Relaxed structures from a DFT study of an O vacancy near the interface of amorphous HfO2 on amorphous InGaZn4O7

They can include metastable forms and reference structures, such as a clean host or a free molecule. Learned potentials proposed many of the starting structures, and made any amorphous part.

A reaction's end (Ga11H2Hf40In11O156Zn44, charge +2), relaxed in r2SCAN:
264
Lattice="11 0 0 0 11 0 0 0 26.5684" pbc="T T T"
O 4.365 8.635 0.149
O 0.017 7.048 0.46
O 3.046 6.422 0.637
O 9.75 9.449 0.825
O 6.756 8.962 0.95
In 1.465 2.468 0.962
Zn 7.393 7.12 1.079
Zn 0.126 10.776 1.124
O 1.924 9.976 1.214
O 6.219 5.575 1.298
Zn 5.921 1.836 1.521
O 1.268 4.446 1.534
Zn 2.891 8.329 1.466
O 5.226 0.005 1.577
In 8.016 10.483 1.582
Zn 4.466 5.983 1.998
Zn 3.347 0.034 2.141
O 10.855 1.524 2.104
Zn 10.195 7.846 2.124
O 7.822 1.428 2.274
O 2.643 1.811 2.548
O 5.401 3.302 2.626
Zn 5.572 9.097 2.589
O 8.917 4.117 2.686
Zn 6.949 4.405 2.701
Ga 9.291 2.353 2.823
O 8.454 7.244 2.75
O 4.234 7.784 2.88
Zn 1.47 5.181 3.269
O 3.45 5.414 3.618
O 0.118 6.538 3.613
O 7.073 9.958 3.587
Zn 0.983 1.84 3.791
In 3.738 3.217 3.784
O 10.275 9.204 3.87
O 3.994 10.538 3.986
In 9.055 5.721 4.126
Zn 5.787 0.228 4.379
O 1.722 3.529 4.468
O 2.187 8.361 4.544
Zn 8.252 8.729 4.493
O 9.947 1.881 4.557
O 7.11 4.884 4.63
Ga 3.603 7.03 4.631
Ga 0.397 7.981 4.748
Zn 10.149 10.943 4.74
O 5.038 2.041 5.032
O 1.276 0.29 5.114
Ga 2.746 10.025 5.173
Zn 6.374 3.358 5.461
O 8.293 7.205 5.658
O 5.061 7.384 5.699
Zn 1.058 4.695 5.95
O 10.068 4.975 5.861
Zn 9.56 3.088 6.133
Zn 6.535 6.144 6.091
O 8.889 10.366 6.098
O 2.399 6.109 6.244
O 6.013 10.839 6.375
O 0.096 7.944 6.556
Ga 1.18 1.355 6.663
O 7.768 2.42 6.731
Zn 5.378 8.981 6.732
Zn 4.68 1.296 6.772
Ga 7.696 0.499 6.928
O 0.462 3.004 6.939
O 5.343 4.494 6.855
O 3.299 9.486 6.882
In 9.472 6.581 7.324
O 2.854 1.129 7.405
Zn 10.212 9.565 7.376
Zn 3.718 5.304 7.474
Zn 1.992 7.674 7.538
O 0.075 0.314 7.708
O 7.623 5.53 7.944
O 6.355 8.345 8.339
In 6.581 3.652 8.397
O 5.23 2.019 8.5
Ga 2.662 10.46 8.463
O 7.709 0.274 8.741
Zn 0.635 3.889 8.734
O 10.684 5.577 8.738
O 3.484 6.906 8.829
O 9.409 8.385 8.753
O 1.448 9.096 8.827
O 2.599 4.153 8.866
Zn 3.312 2.365 9.197
Ga 0.224 0.926 9.448
Zn 4.631 8.364 9.422
Zn 5.742 0.54 9.607
In 6.726 6.46 9.578
O 4.191 10.253 9.589
O 2.029 0.773 9.831
O 10.671 2.6 9.824
In 7.718 9.347 9.788
O 5.328 4.904 10.003
In 10.949 8.936 10.314
Zn 8.255 1.368 10.405
O 7.357 3.133 10.395
In 3.268 5.513 10.425
O 10.099 10.865 10.385
Ga 10.267 5.921 10.47
O 6.04 7.993 10.84
O 8.41 6.128 10.866
O 4.055 2.109 11.03
O 0.532 7.106 11.092
O 6.894 10.98 11.078
Zn 5.557 3.366 11.332
O 8.918 8.866 11.514
In 3.302 10.99 11.509
Zn 8.391 4.281 11.631
O 10.389 4.558 11.732
Zn 10.766 2.641 11.778
O 1.56 9.797 11.946
O 2.256 4.596 12.061
O 3.684 6.876 12.1
Zn 2.05 7.957 12.197
Zn 9.397 10.635 12.231
O 9.073 1.611 12.264
Zn 2.734 2.683 12.395
Zn 8.248 7.373 12.529
Ga 5.149 7.942 12.52
O 4.656 9.718 12.583
Zn 6.329 10.77 12.901
O 1.007 1.841 12.999
O 5.12 4.016 13.137
Zn 0.548 5.463 13.06
O 3.672 0.947 13.437
O 6.491 7.034 13.429
Zn 3.483 5.171 13.547
O 8.152 4.118 13.57
O 6.513 1.61 13.728
Zn 1.029 10.876 13.678
Ga 8.234 2.281 13.807
O 9.526 6.652 13.838
O 1.345 7.138 13.807
O 10.168 10.012 13.898
Zn 6.435 5.073 14.011
Zn 10.679 8.146 14.255
O 7.037 9.63 14.31
O 2.955 3.232 14.427
Hf 4.798 2.23 14.632
Zn 4.05 10.261 14.586
O 10.933 4.277 14.652
O 4.435 8.22 14.778
O 2.155 9.764 14.934
Hf 1.131 2.705 14.992
O 9.231 1.532 15.152
Hf 9.257 5.264 15.305
Hf 8.643 10.378 15.324
O 3.115 5.78 15.379
Hf 2.524 7.728 15.454
Hf 6.42 7.836 15.528
O 0.864 0.881 15.633
O 7.237 5.902 15.623
O 4.725 0.689 15.983
O 5.182 3.754 15.992
O 8.431 8.337 15.975
O 0.534 8.101 16.121
O 8.205 3.793 16.27
O 7.486 0.491 16.582
O 10.039 10.1 16.726
O 1.89 3.252 16.838
Hf 1.159 10.26 16.818
Hf 3.451 4.573 16.972
O 5.814 9.079 17.02
O 9.811 6.03 17.099
O 5.357 6.529 17.054
Hf 8.735 2.091 17.195
O 2.762 8.676 17.291
Hf 6.624 4.727 17.411
Hf 9.929 8.037 17.356
Hf 5.762 0.032 17.618
O 10.323 3.52 18.029
O 1.885 0.582 18.099
O 2.935 6.071 18.22
Hf 4.392 7.847 18.258
O 10.111 1.087 18.368
O 7.271 2.82 18.372
Hf 0.941 2.245 18.52
O 4.895 4.235 18.468
O 8.506 8.583 18.734
O 0.126 9.36 18.684
O 7.748 5.753 18.82
O 4.6 9.848 18.927
O 7.367 0.204 19.044
O 4.998 1.467 19.167
Hf 9.638 5.043 19.19
O 2.329 3.655 19.32
O 0.397 6.785 19.367
Hf 9.195 10.506 19.363
O 5.738 7.432 19.813
Hf 1.924 5.566 20.011
Hf 4.236 3.207 20.066
Hf 1.25 8.633 20.139
O 3.004 7.573 20.287
Hf 7.763 7.628 20.315
Hf 7.232 1.943 20.355
O 8.724 3.549 20.38
H 0.103 0.238 20.456
Hf 4.292 10.953 20.493
O 0.716 1.823 20.556
O 0.04 4.53 20.714
O 2.288 10.336 20.67
H 10.894 10.532 20.704
O 8.999 0.97 20.852
O 9.154 6.381 20.981
O 5.938 3.416 21.103
O 8.883 9.334 21.074
O 3.632 5.032 21.17
O 3.44 1.672 21.329
O 6.093 0.492 21.401
Hf 10.079 2.603 21.513
Hf 4.774 7.41 21.61
O 0.304 8.596 21.902
O 4.6 9.447 21.874
Hf 1.809 0.752 22.11
O 6.784 8.216 22.131
O 1.407 6.12 22.173
Hf 10.329 5.703 22.479
O 5.932 5.976 22.53
O 7.796 2.49 22.648
O 10.881 0.989 22.899
Hf 9.762 9.933 22.853
Hf 6.236 10.181 22.905
O 1.737 3.325 23.004
Hf 6.565 4.091 22.969
Hf 2.967 4.776 23.108
O 10.273 3.807 23.157
O 3.569 7.243 23.277
O 2.113 9.92 23.259
Hf 1.583 7.907 23.429
O 8.109 10.879 23.447
O 8.325 5.484 23.485
O 4.622 3.596 23.675
O 8.854 8.365 23.776
Hf 7.156 7.138 24.038
O 2.296 1.179 24.064
O 10.954 6.792 24.239
O 5.63 0.641 24.27
Hf 7.754 1.516 24.649
Hf 0.547 2.474 24.555
O 5.913 8.859 24.556
O 10.912 9.62 24.616
O 2.49 5.692 24.842
Zn 9.126 4.169 24.91
Hf 4.031 2.053 24.995
O 7.201 3.556 24.961
O 9.557 2.042 25.054
O 5.649 6.119 25.168
O 2.163 8.364 25.317
Hf 1.937 10.442 25.261
Hf 3.954 7.18 25.438
Hf 9.937 8.086 25.589
O 10.948 4.158 25.679
O 2.37 3.069 25.75
O 3.718 0.181 25.919
O 8.226 7.068 25.863
O 0.772 0.926 26.134
Hf 5.549 10.2 26.175
O 7.331 0.327 26.265
Zn 5.967 4.464 26.258
Hf 1.203 5.553 26.445
O 5.17 2.679 26.46

A reaction's end (Ga11H2Hf40In11O156Zn44, charge +2), relaxed in HSE06:
264
Lattice="11 0 0 0 11 0 0 0 26.5684" pbc="T T T"
O 4.373 8.629 0.109
O 0.013 7.165 0.545
O 2.968 6.5 0.591
In 1.439 2.581 0.905
O 9.71 9.509 0.905
O 6.747 8.957 0.961
Zn 7.365 7.1 1.107
O 1.909 10.027 1.106
Zn 0.046 10.868 1.154
O 6.16 5.567 1.288
Zn 2.901 8.37 1.442
Zn 5.912 1.846 1.464
O 1.285 4.537 1.456
O 5.248 0.001 1.566
In 7.958 10.5 1.61
Zn 4.408 6.025 1.965
Zn 3.367 0.117 2.099
O 10.847 1.611 2.092
Zn 10.157 7.89 2.199
O 7.813 1.448 2.25
O 2.611 1.866 2.475
O 5.365 3.284 2.587
Zn 5.553 9.112 2.593
O 8.871 4.136 2.703
Zn 6.892 4.417 2.714
Ga 9.264 2.38 2.821
O 8.421 7.242 2.783
O 4.192 7.815 2.866
Zn 1.452 5.208 3.217
O 3.436 5.435 3.598
O 7.046 9.967 3.604
In 3.718 3.235 3.749
O 0.092 6.53 3.657
Zn 0.97 1.869 3.769
O 10.268 9.203 3.912
O 3.944 10.574 3.957
In 9.018 5.72 4.147
Zn 5.739 0.24 4.391
O 1.71 3.559 4.422
O 9.921 1.888 4.542
Zn 8.23 8.732 4.515
O 7.07 4.89 4.634
Ga 3.577 7.033 4.638
O 2.166 8.37 4.558
Ga 0.384 7.968 4.783
Zn 10.136 10.958 4.765
O 4.995 2.082 5.03
O 1.265 0.321 5.104
Ga 2.725 10.039 5.166
Zn 6.35 3.373 5.506
O 8.276 7.2 5.681
O 5.048 7.407 5.672
Zn 1.036 4.699 5.922
O 10.039 4.971 5.865
Zn 9.551 3.081 6.136
Zn 6.507 6.155 6.098
O 8.87 10.382 6.111
O 2.394 6.107 6.24
O 5.989 10.86 6.372
O 0.076 7.936 6.581
Ga 1.175 1.355 6.672
O 7.751 2.419 6.742
Zn 4.663 1.327 6.777
Zn 5.351 8.987 6.752
Ga 7.668 0.504 6.942
O 0.466 3.007 6.927
O 5.341 4.514 6.896
O 3.285 9.507 6.871
In 9.453 6.57 7.336
O 2.843 1.126 7.405
Zn 10.182 9.565 7.385
Zn 3.692 5.301 7.505
Zn 1.982 7.671 7.558
O 0.076 0.311 7.712
O 7.62 5.524 7.978
O 6.335 8.34 8.35
In 6.568 3.661 8.428
O 5.226 2.028 8.51
Ga 2.663 10.463 8.473
O 7.689 0.253 8.747
Zn 0.634 3.887 8.738
O 10.68 5.578 8.732
O 9.385 8.386 8.758
O 1.444 9.105 8.831
O 2.603 4.156 8.904
O 3.475 6.899 8.851
Zn 3.31 2.361 9.221
Ga 0.241 0.915 9.455
Zn 4.628 8.355 9.454
Zn 5.741 0.532 9.606
In 6.733 6.461 9.597
O 4.187 10.248 9.597
O 2.043 0.772 9.83
O 10.689 2.585 9.825
In 7.7 9.344 9.805
O 5.345 4.907 10.036
In 10.931 8.936 10.292
Zn 8.252 1.341 10.439
O 7.351 3.11 10.397
O 10.12 10.866 10.402
In 3.298 5.518 10.458
Ga 10.274 5.923 10.463
O 6.062 7.993 10.844
O 8.421 6.115 10.86
O 4.053 2.093 11.053
O 0.511 7.129 11.082
O 6.894 10.976 11.088
Zn 5.554 3.347 11.357
O 8.931 8.876 11.499
In 3.333 10.988 11.532
Zn 8.423 4.255 11.6
O 10.414 4.547 11.7
Zn 10.757 2.619 11.786
O 1.6 9.814 11.944
O 2.29 4.617 12.083
O 3.697 6.929 12.06
Zn 2.038 7.959 12.181
O 9.075 1.579 12.297
Zn 9.437 10.609 12.268
Zn 2.723 2.681 12.402
Zn 8.292 7.375 12.511
Ga 5.16 7.959 12.537
O 4.708 9.743 12.597
Zn 6.375 10.785 12.941
O 1.011 1.825 12.995
Zn 0.553 5.451 13.056
O 5.118 4.011 13.167
O 6.533 7.056 13.404
O 3.702 0.941 13.466
O 8.16 4.083 13.527
Zn 3.454 5.103 13.644
Zn 1.062 10.856 13.677
O 6.521 1.618 13.777
O 9.561 6.623 13.809
O 1.38 7.129 13.805
Ga 8.251 2.252 13.853
Zn 6.467 5.1 13.919
O 10.214 9.965 13.933
Zn 10.704 8.09 14.327
O 7.152 9.62 14.32
O 2.929 3.204 14.406
O 10.936 4.238 14.612
Zn 4.081 10.268 14.606
Hf 4.788 2.24 14.665
O 4.502 8.202 14.747
O 2.191 9.748 14.917
Hf 1.12 2.67 15.002
O 9.298 1.52 15.177
Hf 9.243 5.207 15.244
Hf 2.585 7.731 15.418
Hf 8.752 10.29 15.406
O 3.077 5.764 15.469
Hf 6.522 7.843 15.5
O 0.902 0.828 15.62
O 7.237 5.876 15.561
O 4.773 0.698 16.017
O 5.062 3.768 16.045
O 8.527 8.293 16.016
O 8.164 3.738 16.199
O 0.617 8.066 16.171
O 7.556 0.448 16.565
O 1.87 3.245 16.833
Hf 1.236 10.237 16.831
O 10.139 10.031 16.861
O 9.77 5.972 17.005
O 5.411 6.577 17.013
O 5.883 9.108 16.997
Hf 3.381 4.607 17.111
Hf 8.762 2.068 17.189
O 2.88 8.736 17.214
Hf 6.596 4.713 17.324
Hf 10.095 7.908 17.483
Hf 5.855 0.062 17.631
O 10.301 3.489 17.943
O 1.857 0.618 18.087
Hf 4.5 7.941 18.16
O 7.217 2.802 18.265
O 2.985 6.212 18.353
O 10.089 1.095 18.465
Hf 0.901 2.258 18.535
O 4.894 4.282 18.496
O 7.714 5.731 18.711
O 8.584 8.557 18.748
O 0.195 9.268 18.871
O 7.481 0.22 19.031
O 4.71 9.898 18.961
Hf 9.597 5.038 19.094
O 0.16 6.551 19.102
O 5.112 1.52 19.222
O 2.31 3.784 19.248
Hf 9.327 10.409 19.419
O 5.642 7.438 19.838
Hf 1.813 5.689 20.01
Hf 4.208 3.3 20.096
Hf 7.185 1.996 20.215
O 8.727 3.433 20.252
Hf 7.703 7.643 20.287
Hf 4.39 0.028 20.53
O 0.665 1.964 20.566
O 2.689 7.598 20.646
Hf 1.208 8.975 20.556
O 2.379 10.561 20.556
O 10.918 4.609 20.753
O 8.947 6.286 20.927
O 8.958 0.948 20.967
H 10.818 10.421 20.976
O 5.956 3.431 21.086
O 8.723 9.332 21.121
O 3.575 5.009 21.207
O 3.475 1.744 21.298
O 6.199 0.5 21.418
Hf 10.056 2.735 21.578
Hf 4.743 7.402 21.665
H 8.575 0.606 21.807
O 4.62 9.483 21.915
Hf 1.717 0.896 22
O 10.932 7.916 21.987
O 6.743 8.144 22.153
O 1.389 5.89 22.321
Hf 10.231 5.857 22.424
O 7.908 2.555 22.645
O 5.9 5.947 22.563
O 1.356 9.692 22.63
Hf 10.008 9.782 22.828
O 10.851 1.126 22.925
Hf 6.382 10.117 22.858
O 1.802 3.056 22.977
Hf 6.569 4.083 22.959
Hf 2.91 4.636 23.116
O 10.356 3.906 23.2
O 3.573 7.212 23.305
O 8.275 10.896 23.347
Hf 1.544 7.715 23.399
O 8.34 5.495 23.483
O 4.642 3.536 23.639
O 8.903 8.322 23.807
O 2.348 0.791 23.987
Hf 7.172 7.119 24.072
O 5.706 0.571 24.238
O 0.026 6.76 24.486
O 6 8.86 24.548
Hf 7.789 1.482 24.618
Hf 0.514 2.413 24.554
O 2.503 5.649 24.839
O 10.912 9.672 24.76
Hf 4.05 1.946 24.908
O 7.21 3.535 24.937
Zn 9.159 4.149 24.881
O 9.547 2.065 25.104
O 2.27 8.47 25.127
O 5.656 6.117 25.184
Hf 3.96 7.158 25.418
Hf 1.92 10.434 25.474
O 2.39 2.905 25.617
O 10.995 4.102 25.729
Hf 9.898 8.139 25.667
O 8.217 7.061 25.902
O 3.759 0.16 25.952
O 7.37 0.297 26.238
O 0.747 0.969 26.173
Zn 5.958 4.425 26.236
Hf 5.59 10.175 26.151
O 5.162 2.626 26.373
Hf 1.113 5.666 26.364

A reaction's end (Ga11H2Hf40In11O156Zn44, charge +2), relaxed in HSE06:
264
Lattice="11 0 0 0 11 0 0 0 26.5684" pbc="T T T"
O 4.362 8.638 0.124
O 0.011 7.05 0.447
O 3.035 6.431 0.621
O 9.744 9.454 0.829
O 6.752 8.963 0.939
In 1.466 2.473 0.952
Zn 7.388 7.116 1.069
Zn 0.123 10.786 1.11
O 1.922 9.99 1.202
O 6.206 5.575 1.298
Zn 2.885 8.339 1.434
Zn 5.93 1.831 1.498
O 1.267 4.446 1.515
O 5.213 0.003 1.558
In 8.005 10.479 1.561
Zn 4.454 6.009 1.988
Zn 3.34 0.05 2.141
O 10.865 1.539 2.093
Zn 10.196 7.837 2.122
O 7.843 1.414 2.245
O 2.64 1.829 2.533
O 5.407 3.276 2.629
Zn 5.557 9.116 2.57
O 8.907 4.11 2.692
Zn 6.935 4.407 2.704
O 8.458 7.227 2.75
Ga 9.295 2.35 2.805
O 4.215 7.803 2.869
Zn 1.478 5.179 3.249
O 3.457 5.42 3.614
O 0.118 6.531 3.619
O 7.068 9.954 3.574
Zn 0.984 1.849 3.789
In 3.742 3.218 3.768
O 10.273 9.194 3.88
O 3.98 10.544 3.989
In 9.054 5.703 4.126
Zn 5.773 0.216 4.396
Zn 8.25 8.682 4.425
O 9.947 1.881 4.536
O 1.736 3.536 4.455
O 7.109 4.879 4.629
Ga 3.605 7.04 4.62
O 2.18 8.357 4.566
Zn 10.137 10.942 4.741
Ga 0.39 7.969 4.755
O 5.021 2.059 5.038
O 1.278 0.299 5.117
Ga 2.738 10.025 5.177
Zn 6.368 3.364 5.483
O 8.298 7.192 5.65
O 5.06 7.395 5.683
Zn 1.057 4.683 5.942
O 10.064 4.968 5.856
Zn 9.563 3.076 6.122
Zn 6.53 6.147 6.077
O 8.894 10.403 6.115
O 2.395 6.099 6.253
O 6.011 10.85 6.38
O 0.081 7.934 6.559
Ga 1.184 1.344 6.675
O 7.766 2.424 6.742
Zn 5.371 8.982 6.744
Zn 4.674 1.31 6.777
Ga 7.687 0.51 6.941
O 0.464 2.991 6.936
O 5.353 4.508 6.876
O 3.295 9.496 6.884
In 9.465 6.569 7.318
O 2.853 1.123 7.416
Zn 10.188 9.56 7.367
Zn 3.712 5.302 7.489
Zn 1.988 7.663 7.542
O 0.108 0.288 7.724
O 7.625 5.533 7.966
In 6.576 3.663 8.409
O 6.345 8.345 8.357
O 5.237 2.029 8.504
Ga 2.657 10.454 8.472
O 7.701 0.265 8.748
Zn 0.628 3.886 8.735
O 10.667 5.573 8.74
O 9.393 8.382 8.748
O 3.482 6.895 8.848
O 1.46 9.079 8.843
O 2.598 4.149 8.887
Zn 3.313 2.357 9.206
Zn 4.625 8.358 9.441
Ga 0.237 0.911 9.458
Zn 5.732 0.53 9.598
In 6.727 6.459 9.586
O 4.184 10.248 9.598
O 2.037 0.762 9.838
O 10.69 2.583 9.826
In 7.707 9.346 9.788
O 5.332 4.91 10.012
In 10.93 8.925 10.282
Zn 8.232 1.366 10.417
O 7.35 3.136 10.395
In 3.281 5.506 10.434
O 10.117 10.848 10.39
Ga 10.253 5.923 10.468
O 6.04 7.977 10.844
O 8.402 6.123 10.87
O 4.051 2.098 11.039
O 0.494 7.124 11.095
O 6.887 10.974 11.075
Zn 5.547 3.361 11.336
O 8.899 8.863 11.498
In 3.303 10.984 11.519
Zn 8.395 4.279 11.632
O 10.389 4.558 11.722
Zn 10.759 2.637 11.778
O 1.575 9.811 11.964
O 2.265 4.604 12.063
O 3.675 6.889 12.085
Zn 2.029 7.958 12.193
Zn 9.401 10.62 12.223
O 9.067 1.607 12.264
Zn 2.735 2.687 12.402
Zn 8.242 7.373 12.53
Ga 5.142 7.939 12.515
O 4.653 9.712 12.586
Zn 6.313 10.776 12.9
O 1.008 1.852 13.004
O 5.116 4.019 13.145
Zn 0.531 5.464 13.066
O 3.685 0.944 13.44
O 6.477 7.041 13.437
O 8.149 4.114 13.571
Zn 3.475 5.166 13.558
O 6.51 1.614 13.73
Zn 1.024 10.873 13.683
Ga 8.227 2.279 13.804
O 9.519 6.65 13.846
O 1.342 7.142 13.811
O 10.154 10.011 13.899
Zn 6.439 5.076 14.012
Zn 10.673 8.145 14.265
O 7.036 9.638 14.315
O 2.954 3.224 14.437
Hf 4.796 2.232 14.636
Zn 4.04 10.261 14.6
O 10.923 4.275 14.657
O 4.423 8.22 14.794
Hf 1.126 2.705 14.991
O 2.148 9.766 14.955
O 9.207 1.534 15.157
Hf 9.248 5.264 15.314
Hf 8.636 10.382 15.331
O 3.101 5.781 15.389
Hf 2.514 7.729 15.463
Hf 6.413 7.843 15.527
O 0.851 0.885 15.63
O 7.234 5.908 15.627
O 4.731 0.697 15.988
O 5.172 3.762 15.997
O 8.425 8.343 15.977
O 0.527 8.104 16.128
O 8.193 3.801 16.277
O 7.488 0.488 16.599
O 10.035 10.097 16.725
O 1.875 3.256 16.835
Hf 1.148 10.264 16.819
Hf 3.44 4.572 16.978
O 5.805 9.081 17.021
O 9.807 6.036 17.106
O 5.36 6.534 17.056
Hf 8.726 2.098 17.198
O 2.754 8.671 17.302
Hf 6.612 4.733 17.41
Hf 9.919 8.044 17.355
Hf 5.761 0.035 17.623
O 10.31 3.516 18.026
O 1.87 0.59 18.091
O 2.937 6.074 18.222
Hf 4.396 7.855 18.255
O 10.099 1.088 18.366
O 7.266 2.824 18.375
Hf 0.932 2.25 18.516
O 4.886 4.232 18.465
O 8.504 8.591 18.737
O 0.115 9.364 18.684
O 7.74 5.758 18.823
O 4.604 9.85 18.929
O 7.359 0.209 19.053
O 4.993 1.466 19.169
Hf 9.617 5.034 19.193
O 2.328 3.659 19.302
O 0.418 6.803 19.379
Hf 9.188 10.511 19.364
O 5.735 7.438 19.818
Hf 1.928 5.572 20.004
Hf 4.227 3.206 20.063
Hf 1.253 8.635 20.126
O 3.007 7.574 20.293
Hf 7.76 7.629 20.309
H 0.095 0.242 20.449
Hf 7.225 1.944 20.357
O 8.72 3.547 20.38
Hf 4.292 10.955 20.493
O 0.71 1.827 20.552
O 0.032 4.536 20.702
O 2.289 10.342 20.667
H 10.895 10.535 20.703
O 8.995 0.975 20.849
O 9.155 6.382 20.965
O 5.93 3.418 21.096
O 8.879 9.339 21.073
O 3.615 5.014 21.167
O 3.435 1.67 21.321
O 6.085 0.495 21.4
Hf 10.075 2.599 21.509
Hf 4.773 7.426 21.612
O 0.305 8.609 21.89
O 4.603 9.455 21.878
Hf 1.803 0.755 22.102
O 6.782 8.216 22.125
O 1.401 6.122 22.169
Hf 10.327 5.704 22.462
O 5.921 5.985 22.533
O 7.78 2.492 22.642
Hf 9.76 9.932 22.85
O 10.878 0.993 22.89
Hf 6.247 10.182 22.899
O 1.73 3.328 23.005
Hf 6.556 4.097 22.957
O 10.268 3.812 23.142
Hf 2.955 4.779 23.102
O 3.557 7.242 23.268
O 2.099 9.929 23.252
Hf 1.572 7.917 23.419
O 8.113 10.886 23.445
O 8.319 5.491 23.466
O 4.612 3.603 23.668
O 8.844 8.377 23.778
Hf 7.154 7.141 24.035
O 2.292 1.182 24.054
O 10.945 6.804 24.221
O 5.637 0.644 24.262
Hf 0.543 2.478 24.549
O 5.919 8.867 24.542
Hf 7.746 1.523 24.637
O 10.91 9.616 24.608
O 2.484 5.695 24.837
O 7.193 3.562 24.944
Zn 9.122 4.166 24.89
Hf 4.027 2.054 24.983
O 9.549 2.056 25.041
O 5.643 6.133 25.165
Hf 1.935 10.449 25.249
O 2.16 8.371 25.301
Hf 3.942 7.182 25.423
Hf 9.932 8.087 25.579
O 2.367 3.063 25.745
O 10.948 4.165 25.663
O 3.719 0.181 25.892
O 8.228 7.064 25.855
O 0.771 0.935 26.122
Zn 5.959 4.471 26.246
Hf 5.547 10.201 26.162
O 7.323 0.33 26.255
O 5.167 2.681 26.442
Hf 1.197 5.554 26.433
